Relaxed structures: Fm-3m PtIn2(111) on F-43m AlSb(111)B

4 cells of PtIn2(111) on 4 of AlSb(111)B, with [1-10] along [10-1]; the film is strained by −3.5% and −3.5% in the plane and +4.7% along its normal. The learned potential PET-MAD placed the film on the substrate, for up to three pairs of terminations. DFT then relaxed up to 6 Å on each side of the interface, with the rest of the substrate held and the rest of the film rigid, and the same atoms of each slab alone.

The interface (28 Al, 32 In, 16 Pt and 28 Sb atoms), relaxed in r2SCAN+rVV10:
104
Lattice="8.7189 0 0 4.3594 7.5508 0 0 0 53.76" pbc="T T F"
Sb 10.893 6.286 7.18
Al 10.906 4.044 8.876
Al 8.959 7.416 8.876
Al 12.836 7.406 8.866
Sb 2.177 1.254 9.4
Al 6.551 3.777 9.807
Sb 6.549 1.226 10.096
Sb 4.338 5.048 10.098
Sb 8.759 5.053 10.101
Al 2.179 1.258 12.365
Al 6.539 1.267 12.733
Al 4.367 5.029 12.735
Al 8.71 5.029 12.737
Sb 4.359 2.517 13.515
Sb 8.719 2.517 13.515
Sb 6.539 6.292 13.515
Sb 10.899 6.292 13.515
Al 4.359 2.517 16.185
Al 8.719 2.517 16.185
Al 6.539 6.292 16.185
Al 10.899 6.292 16.185
Sb 0 0 17.075
Sb 4.359 0 17.075
Sb 2.18 3.775 17.075
Sb 6.539 3.775 17.075
Al 0 0 19.744
Al 4.359 0 19.744
Al 2.18 3.775 19.744
Al 6.539 3.775 19.744
Sb 2.18 1.258 20.634
Sb 6.539 1.258 20.634
Sb 4.359 5.034 20.634
Sb 8.719 5.034 20.634
Al 2.18 1.258 23.304
Al 6.539 1.258 23.304
Al 4.359 5.034 23.304
Al 8.719 5.034 23.304
Sb 4.359 2.517 24.194
Sb 8.719 2.517 24.194
Sb 6.539 6.292 24.194
Sb 10.899 6.292 24.194
Al 4.352 2.517 26.848
Al 8.728 2.373 26.867
Al 6.415 6.378 26.866
Al 11.048 6.383 26.883
Sb 6.565 3.795 27.616
Sb 10.878 3.801 27.641
Sb 8.727 7.527 27.641
Sb 0.022 0.017 28.101
Al 6.499 3.763 30.244
Al 4.195 0.121 30.268
Al 2.194 3.589 30.268
Sb 6.602 1.204 31.211
Sb 4.334 5.134 31.21
Sb 8.741 5.058 31.179
Al 2.171 1.265 31.523
In 0.038 0.034 32.855
In 4.315 0.067 33.152
In 2.205 3.722 33.152
In 6.467 3.746 33.193
Pt 8.712 5.042 33.944
Pt 6.556 1.237 34.042
Pt 4.338 5.078 34.042
Pt 2.136 1.246 34.087
In 8.71 2.524 35.139
In 6.529 6.3 35.139
In 10.916 6.315 35.122
In 4.341 2.519 35.154
In 8.701 5.037 36.825
In 2.145 1.252 36.897
In 6.517 1.253 36.862
In 4.332 5.037 36.862
Pt 4.354 2.527 37.927
Pt 8.699 2.535 37.926
Pt 6.533 6.286 37.926
Pt 10.879 6.295 37.918
In 4.356 0.011 38.917
In 8.715 0.011 38.917
In 6.535 3.787 38.917
In 10.895 3.787 38.917
In 4.356 2.528 40.709
In 8.715 2.528 40.709
In 6.536 6.304 40.709
In 10.895 6.304 40.709
Pt 4.356 0.011 41.745
Pt 8.715 0.011 41.745
Pt 6.535 3.787 41.745
Pt 10.895 3.787 41.745
In 2.18 1.268 42.774
In 6.539 1.268 42.774
In 4.36 5.043 42.774
In 8.719 5.043 42.774
In 4.36 0.012 44.542
In 8.72 0.012 44.542
In 6.54 3.787 44.542
In 10.899 3.787 44.542
Pt 2.181 1.27 45.609
Pt 6.541 1.27 45.609
Pt 4.361 5.046 45.609
Pt 8.721 5.046 45.609
In 4.362 2.529 46.57
In 8.721 2.529 46.57
In 6.542 6.304 46.57
In 10.901 6.304 46.57

The strained slab of Fm-3m PtIn2(111) alone (32 In and 16 Pt atoms), relaxed in r2SCAN+rVV10:
48
Lattice="8.7189 0 0 4.3594 7.5508 0 0 0 26.88" pbc="T T F"
In 6.491 3.767 6.672
In 10.851 3.767 6.672
In 8.671 7.543 6.672
In 13.03 7.543 6.671
Pt 2.139 1.254 7.719
Pt 6.498 1.254 7.719
Pt 4.318 5.03 7.719
Pt 8.678 5.03 7.719
In 4.329 2.519 8.746
In 8.689 2.519 8.746
In 6.509 6.295 8.746
In 10.868 6.295 8.746
In 2.118 1.243 10.504
In 6.478 1.243 10.504
In 4.298 5.018 10.504
In 8.657 5.018 10.504
Pt 4.322 2.515 11.55
Pt 8.682 2.515 11.55
Pt 6.502 6.291 11.55
Pt 10.861 6.291 11.55
In 4.338 0.008 12.544
In 8.697 0.008 12.544
In 6.518 3.783 12.544
In 10.877 3.783 12.544
In 4.338 2.525 14.336
In 8.698 2.525 14.336
In 6.518 6.3 14.336
In 10.877 6.3 14.336
Pt 4.338 0.007 15.372
Pt 8.697 0.007 15.372
Pt 6.518 3.783 15.372
Pt 10.877 3.783 15.372
In 2.162 1.264 16.401
In 6.521 1.264 16.401
In 4.342 5.04 16.401
In 8.701 5.04 16.401
In 4.342 0.008 18.169
In 8.702 0.008 18.169
In 6.522 3.783 18.169
In 10.882 3.783 18.169
Pt 2.164 1.266 19.236
Pt 6.523 1.266 19.236
Pt 4.343 5.042 19.236
Pt 8.703 5.042 19.236
In 4.344 2.525 20.196
In 8.704 2.525 20.196
In 6.524 6.3 20.196
In 10.883 6.3 20.196
